Relaxed structures from a DFT study of AlClI adsorbed on Al-terminated Al3Ta(110)

They can include metastable forms and reference structures, such as a clean host or a free molecule. Learned potentials proposed many of the starting structures, and made any amorphous part.

A slab (Al67ClITa18), relaxed in rev-vdW-DF2 with the first 48 atoms held:
87
Lattice="10.8783 0 0 -2.7196 12.8247 0 0 0 25" pbc="T T F"
Al 1.36 2.138 6
Al 4.079 2.138 6
Al 6.799 2.138 6
Al 9.518 2.138 6
Al -1.36 6.412 6
Al 1.36 6.412 6
Al 4.079 6.412 6
Al 6.799 6.412 6
Al -1.36 10.687 6
Al 1.36 10.687 6
Al 4.079 10.687 6
Al 6.799 10.687 6
Al 0 0 7.36
Ta 2.72 0 7.36
Al 5.439 0 7.36
Ta 8.159 0 7.36
Ta 0 4.275 7.36
Al 2.72 4.275 7.36
Ta 5.439 4.275 7.36
Al 8.159 4.275 7.36
Al 0 8.55 7.36
Ta 2.72 8.55 7.36
Al 5.439 8.55 7.36
Ta 8.159 8.55 7.36
Al 1.36 2.138 8.72
Al 4.079 2.138 8.72
Al 6.799 2.138 8.72
Al 9.518 2.138 8.72
Al -1.36 6.412 8.72
Al 1.36 6.412 8.72
Al 4.079 6.412 8.72
Al 6.799 6.412 8.72
Al -1.36 10.687 8.72
Al 1.36 10.687 8.72
Al 4.079 10.687 8.72
Al 6.799 10.687 8.72
Ta 0 0 10.079
Al 2.72 0 10.079
Ta 5.439 0 10.079
Al 8.159 0 10.079
Al 0 4.275 10.079
Ta 2.72 4.275 10.079
Al 5.439 4.275 10.079
Ta 8.159 4.275 10.079
Ta 0 8.55 10.079
Al 2.72 8.55 10.079
Ta 5.439 8.55 10.079
Al 8.159 8.55 10.079
Al 1.359 2.144 11.409
Al 4.078 2.133 11.404
Al 6.8 2.138 11.414
Al 9.519 2.141 11.405
Al 1.36 6.412 11.416
Al 4.081 6.414 11.414
Al 6.799 6.413 11.411
Al 9.516 6.411 11.414
Al -1.358 10.692 11.408
Al 1.361 10.681 11.407
Al 4.08 10.684 11.407
Al 6.798 10.686 11.415
Ta 2.72 0.001 12.817
Ta 8.159 -0.001 12.782
Ta -0.009 4.269 12.787
Ta 5.439 4.282 12.785
Ta 8.159 8.543 12.785
Ta 2.729 8.552 12.782
Al 10.864 0.024 12.977
Al 2.714 4.279 13.028
Al 8.151 4.282 13.002
Al 0.006 8.542 13.026
Al 5.446 8.543 13.004
Al 2.735 12.801 12.98
Al 4.119 2.179 14.022
Al 9.485 2.152 14.032
Al -1.396 10.64 14.033
Al 4.107 10.674 14.037
Al 6.799 2.135 14.059
Al 1.308 2.191 14.098
Al -1.355 6.406 14.054
Al 1.36 6.412 14.061
Al 4.075 6.418 14.053
Al 6.799 6.413 14.052
Al 1.405 10.634 14.087
Al 6.798 10.69 14.062
Al 2.676 0.019 15.422
Cl 1.438 1.434 16.627
I 1.288 11.349 17.082

A slab (Al67ClITa18), relaxed in rev-vdW-DF2 with the first 48 atoms held:
87
Lattice="10.8783 0 0 -2.7196 12.8247 0 0 0 25" pbc="T T F"
Al 1.36 2.138 6
Al 4.079 2.138 6
Al 6.799 2.138 6
Al 9.518 2.138 6
Al -1.36 6.412 6
Al 1.36 6.412 6
Al 4.079 6.412 6
Al 6.799 6.412 6
Al -1.36 10.687 6
Al 1.36 10.687 6
Al 4.079 10.687 6
Al 6.799 10.687 6
Al 0 0 7.36
Ta 2.72 0 7.36
Al 5.439 0 7.36
Ta 8.159 0 7.36
Ta 0 4.275 7.36
Al 2.72 4.275 7.36
Ta 5.439 4.275 7.36
Al 8.159 4.275 7.36
Al 0 8.55 7.36
Ta 2.72 8.55 7.36
Al 5.439 8.55 7.36
Ta 8.159 8.55 7.36
Al 1.36 2.138 8.72
Al 4.079 2.138 8.72
Al 6.799 2.138 8.72
Al 9.518 2.138 8.72
Al -1.36 6.412 8.72
Al 1.36 6.412 8.72
Al 4.079 6.412 8.72
Al 6.799 6.412 8.72
Al -1.36 10.687 8.72
Al 1.36 10.687 8.72
Al 4.079 10.687 8.72
Al 6.799 10.687 8.72
Ta 0 0 10.079
Al 2.72 0 10.079
Ta 5.439 0 10.079
Al 8.159 0 10.079
Al 0 4.275 10.079
Ta 2.72 4.275 10.079
Al 5.439 4.275 10.079
Ta 8.159 4.275 10.079
Ta 0 8.55 10.079
Al 2.72 8.55 10.079
Ta 5.439 8.55 10.079
Al 8.159 8.55 10.079
Al 1.358 2.144 11.407
Al 4.077 2.133 11.409
Al 6.8 2.138 11.416
Al 9.518 2.141 11.407
Al 1.36 6.413 11.416
Al 4.081 6.414 11.414
Al 6.799 6.412 11.411
Al 9.517 6.411 11.414
Al -1.358 10.692 11.404
Al 1.361 10.681 11.409
Al 4.079 10.684 11.405
Al 6.798 10.687 11.415
Ta 2.719 -0.001 12.816
Ta 8.159 0.001 12.782
Ta -0.009 4.272 12.782
Ta 5.439 4.282 12.785
Ta 8.16 8.543 12.785
Ta 2.729 8.555 12.787
Al 10.863 0.024 12.98
Al 2.714 4.282 13.026
Al 8.152 4.281 13.004
Al 0.006 8.545 13.028
Al 5.447 8.543 13.002
Al 2.734 12.801 12.977
Al 4.116 2.184 14.033
Al 9.491 2.151 14.037
Al -1.399 10.646 14.022
Al 4.113 10.673 14.032
Al 6.8 2.135 14.062
Al 1.315 2.191 14.088
Al -1.355 6.407 14.053
Al 1.36 6.413 14.061
Al 4.075 6.418 14.054
Al 6.799 6.412 14.052
Al 1.411 10.633 14.098
Al 6.799 10.69 14.06
Al 0.044 12.805 15.422
Cl 1.283 11.393 16.63
I 1.428 1.474 17.081

A slab (Al67ClITa18), relaxed in rev-vdW-DF2 with the first 48 atoms held:
87
Lattice="10.8783 0 0 -2.7196 12.8247 0 0 0 25" pbc="T T F"
Al 1.36 2.138 6
Al 4.079 2.138 6
Al 6.799 2.138 6
Al 9.518 2.138 6
Al -1.36 6.412 6
Al 1.36 6.412 6
Al 4.079 6.412 6
Al 6.799 6.412 6
Al -1.36 10.687 6
Al 1.36 10.687 6
Al 4.079 10.687 6
Al 6.799 10.687 6
Al 0 0 7.36
Ta 2.72 0 7.36
Al 5.439 0 7.36
Ta 8.159 0 7.36
Ta 0 4.275 7.36
Al 2.72 4.275 7.36
Ta 5.439 4.275 7.36
Al 8.159 4.275 7.36
Al 0 8.55 7.36
Ta 2.72 8.55 7.36
Al 5.439 8.55 7.36
Ta 8.159 8.55 7.36
Al 1.36 2.138 8.72
Al 4.079 2.138 8.72
Al 6.799 2.138 8.72
Al 9.518 2.138 8.72
Al -1.36 6.412 8.72
Al 1.36 6.412 8.72
Al 4.079 6.412 8.72
Al 6.799 6.412 8.72
Al -1.36 10.687 8.72
Al 1.36 10.687 8.72
Al 4.079 10.687 8.72
Al 6.799 10.687 8.72
Ta 0 0 10.079
Al 2.72 0 10.079
Ta 5.439 0 10.079
Al 8.159 0 10.079
Al 0 4.275 10.079
Ta 2.72 4.275 10.079
Al 5.439 4.275 10.079
Ta 8.159 4.275 10.079
Ta 0 8.55 10.079
Al 2.72 8.55 10.079
Ta 5.439 8.55 10.079
Al 8.159 8.55 10.079
Al 1.36 2.135 11.413
Al 4.078 2.134 11.421
Al 6.798 2.138 11.397
Al 9.516 2.138 11.416
Al -1.359 6.414 11.411
Al 1.362 6.414 11.415
Al 4.079 6.407 11.417
Al 6.8 6.408 11.413
Al -1.357 10.688 11.414
Al 1.365 10.696 11.445
Al 4.076 10.69 11.412
Al 6.8 10.686 11.413
Ta 2.701 0.005 12.755
Ta 8.153 -0.001 12.792
Ta 5.446 4.248 12.791
Ta -0.001 4.28 12.795
Ta 8.16 8.542 12.788
Ta 2.729 8.55 12.767
Al 5.416 0.003 12.941
Al 10.871 0.003 13.009
Al 2.723 4.263 13.03
Al 8.165 4.279 12.993
Al 5.443 8.533 12.998
Al 0.006 8.556 13.012
Al 1.358 2.121 14.047
Al 6.813 2.152 14.033
Al 4.067 2.106 14.133
Al 9.527 2.137 14.06
Al -1.358 6.411 14.052
Al 1.377 6.421 14.055
Al 4.076 6.412 14.06
Al 6.788 6.395 14.054
Al -1.377 10.699 14.053
Al 4.08 10.662 14.063
Al 6.808 10.682 14.055
Al 1.335 10.689 14.18
Al 2.51 11.676 16.278
I 4.854 1.438 16.885
Cl 3.523 10.847 17.969
